Relaxed structures: Cmcm YGe3(021) on Fm-3m Cu(100)

2 cells of YGe3(021) on 14 of Cu(100), with [100] along [01-2]; the film is strained by +1.5% and −2.1% in the plane and +0.5% along its normal. The learned potential PET-MAD placed the film on the substrate, for up to three pairs of terminations. DFT then relaxed up to 6 Å on each side of the interface, with the rest of the substrate held and the rest of the film rigid, and the same atoms of each slab alone.

The interface (98 Cu, 48 Ge and 16 Y atoms), relaxed in r2SCAN+rVV10:
162
Lattice="2.5239 7.5718 0 -10.0957 5.0479 0 0 0 40.32" pbc="T T F"
Cu -2.524 2.523 7.35
Cu 0 2.523 7.35
Cu -7.572 5.047 7.35
Cu -5.048 5.047 7.35
Cu -2.524 5.047 7.35
Cu 0 5.047 7.35
Cu -7.572 7.57 7.35
Cu -5.048 7.57 7.35
Cu -2.524 7.57 7.35
Cu 0 7.57 7.35
Cu 2.524 7.571 7.35
Cu -7.572 10.095 7.35
Cu -5.048 10.094 7.35
Cu -2.524 10.094 7.35
Cu -1.263 1.261 9.068
Cu -6.31 3.784 9.068
Cu -3.787 3.784 9.068
Cu -1.263 3.784 9.068
Cu 1.261 3.784 9.068
Cu -8.834 6.308 9.068
Cu -6.31 6.308 9.068
Cu -3.787 6.308 9.068
Cu -1.263 6.308 9.068
Cu 1.261 6.308 9.068
Cu -6.31 8.832 9.068
Cu -3.787 8.832 9.068
Cu -1.263 8.832 9.068
Cu -6.31 11.356 9.068
Cu 0.001 0.001 10.845
Cu -5.047 2.525 10.845
Cu -2.523 2.525 10.845
Cu 0.001 2.525 10.845
Cu -7.571 5.049 10.845
Cu -5.047 5.049 10.845
Cu -2.523 5.049 10.845
Cu 0.001 5.049 10.845
Cu -7.571 7.573 10.845
Cu -5.047 7.573 10.845
Cu -2.523 7.573 10.845
Cu 0.001 7.573 10.845
Cu -7.571 10.097 10.845
Cu -5.047 10.097 10.845
Cu -1.262 1.262 12.599
Cu -6.31 3.786 12.599
Cu -3.786 3.786 12.599
Cu -1.262 3.786 12.599
Cu 1.262 3.786 12.599
Cu -8.834 6.31 12.599
Cu -6.31 6.31 12.599
Cu -3.786 6.31 12.599
Cu -1.262 6.31 12.599
Cu 1.262 6.31 12.599
Cu -6.31 8.834 12.599
Cu -3.786 8.834 12.599
Cu -1.262 8.834 12.599
Cu -6.31 11.358 12.599
Cu -0.008 0.016 14.374
Cu -5.04 2.534 14.361
Cu -2.515 2.515 14.39
Cu -0.033 2.509 14.378
Cu -5.038 5.037 14.389
Cu -2.51 5.019 14.386
Cu -0.014 5.033 14.374
Cu -7.581 5.065 14.376
Cu -7.594 7.572 14.385
Cu -5.02 7.569 14.357
Cu -2.501 7.566 14.376
Cu 0.012 7.577 14.374
Cu -7.599 10.093 14.391
Cu -5.055 10.106 14.359
Cu -6.269 6.328 16.11
Cu -3.706 6.287 16.135
Cu 1.242 6.34 16.138
Cu -6.294 8.838 16.092
Cu -1.228 8.839 16.143
Cu -3.758 8.861 16.107
Cu -6.334 11.385 16.126
Cu -1.298 3.743 16.242
Cu 1.141 3.719 16.159
Cu -6.361 3.789 16.157
Cu -3.812 3.755 16.175
Cu -8.861 6.32 16.191
Cu -1.224 6.283 16.164
Cu -1.234 1.253 16.267
Cu -7.748 10.007 17.719
Cu -4.897 7.629 17.805
Cu -7.491 5.085 17.877
Cu -5.052 5.101 17.907
Cu -7.416 7.641 17.892
Cu -2.296 7.659 17.912
Cu -2.769 10.084 17.942
Cu -2.686 2.418 18.029
Cu -2.513 4.966 17.992
Cu -0.067 5.055 18.039
Cu -5.236 10.091 18.018
Cu 0.154 7.536 18.053
Cu -7.468 12.541 18.077
Cu -0.215 2.525 18.248
Ge -3.552 6.512 19.535
Ge -8.567 6.499 19.568
Ge -4.137 3.657 19.665
Ge -6.971 10.634 19.724
Ge -0.954 6.495 20.058
Ge -2.009 2.747 20.441
Y -5.804 7.975 20.514
Y -6.89 4.131 20.551
Y 0.677 4.028 20.927
Y 1.815 7.821 21.043
Ge -3.179 9.21 21.427
Ge -4.477 5.469 21.696
Ge -0.891 8.501 21.95
Ge -2.061 4.849 22.03
Ge -7.926 6.499 21.986
Ge -6.599 10.314 22.102
Ge 0.079 2.087 23.226
Ge -5.648 3.641 23.207
Ge 1.336 5.85 23.236
Ge -4.344 7.619 23.189
Ge -3.447 3.111 24.137
Ge -2.169 6.933 24.122
Y -8.336 4.574 24.188
Y -7.087 8.329 24.178
Y -0.792 4.423 24.783
Y 0.47 8.209 24.783
Ge -5.719 5.84 24.961
Ge -4.457 9.625 24.961
Ge -9.23 6.9 25.667
Ge -7.968 10.686 25.667
Ge -3.501 5.185 25.82
Ge -2.239 8.971 25.82
Ge -6.934 4.179 26.789
Ge -5.672 7.965 26.789
Ge -1.215 2.455 26.946
Ge 0.047 6.24 26.946
Ge -4.723 3.507 27.656
Ge -3.461 7.293 27.656
Y -9.646 4.925 27.83
Y -8.384 8.711 27.83
Y -2.087 4.806 28.446
Y -0.825 8.592 28.446
Ge -6.951 6.257 28.468
Ge -5.689 10.043 28.468
Ge -0.421 2.228 29.345
Ge 0.841 6.014 29.345
Ge -4.792 5.56 29.427
Ge -3.53 9.346 29.427
Ge -2.489 2.841 30.619
Ge -8.351 4.419 30.573
Ge -1.227 6.627 30.619
Ge -7.089 8.205 30.573
Ge -6.021 3.952 31.282
Ge -4.759 7.738 31.282
Y 0.218 4.097 31.62
Y 1.48 7.882 31.62
Y -3.458 5.238 32.109
Ge -8.404 6.567 32.085
Y -2.196 9.024 32.109
Ge -7.142 10.353 32.085
Ge -6.177 6.056 32.869
Ge -4.915 9.842 32.869
Ge -2.169 2.738 33.058
Ge -0.907 6.524 33.058

The strained slab of Cmcm YGe3(021) alone (48 Ge and 16 Y atoms), relaxed in r2SCAN+rVV10:
64
Lattice="2.5239 7.5718 0 -10.0957 5.0479 0 0 0 26.88" pbc="T T F"
Ge -8.336 6.615 6.706
Ge -7.074 10.401 6.706
Ge -4.297 3.283 6.809
Ge -3.035 7.068 6.809
Ge -2.093 2.725 7.634
Y -7.024 4.118 7.579
Ge -0.831 6.511 7.634
Y -5.762 7.904 7.579
Y 0.655 3.975 8.141
Y 1.917 7.761 8.141
Ge -4.448 5.41 8.471
Ge -3.186 9.196 8.47
Ge -7.939 6.488 9.132
Ge -6.677 10.274 9.132
Ge -2.137 4.843 9.157
Ge -0.875 8.629 9.157
Ge -5.642 3.769 10.305
Ge -4.38 7.555 10.305
Ge 0.055 2.053 10.386
Ge 1.317 5.839 10.386
Ge -3.502 3.104 11.296
Y -8.329 4.53 11.289
Ge -2.24 6.89 11.296
Y -7.067 8.316 11.289
Y -0.797 4.409 11.916
Y 0.465 8.195 11.916
Ge -5.725 5.826 12.094
Ge -4.463 9.612 12.094
Ge -9.236 6.886 12.799
Ge -7.973 10.672 12.799
Ge -3.507 5.172 12.953
Ge -2.245 8.957 12.953
Ge -6.94 4.165 13.922
Ge -5.678 7.951 13.922
Ge -1.221 2.441 14.079
Ge 0.041 6.227 14.079
Ge -4.729 3.494 14.789
Ge -3.467 7.28 14.789
Y -9.652 4.912 14.962
Y -8.39 8.697 14.962
Y -2.093 4.793 15.579
Ge -6.957 6.243 15.6
Y -0.831 8.578 15.579
Ge -5.695 10.029 15.6
Ge -0.427 2.215 16.478
Ge 0.835 6.001 16.478
Ge -4.798 5.546 16.56
Ge -3.536 9.332 16.56
Ge -8.357 4.405 17.706
Ge -7.095 8.191 17.706
Ge -2.495 2.828 17.752
Ge -1.233 6.614 17.752
Ge -6.027 3.938 18.415
Ge -4.765 7.724 18.415
Y 0.212 4.083 18.753
Y 1.474 7.869 18.753
Y -3.463 5.224 19.241
Ge -8.409 6.554 19.218
Y -2.201 9.01 19.241
Ge -7.148 10.34 19.218
Ge -6.183 6.042 20.001
Ge -4.921 9.828 20.001
Ge -2.175 2.725 20.191
Ge -0.913 6.511 20.191
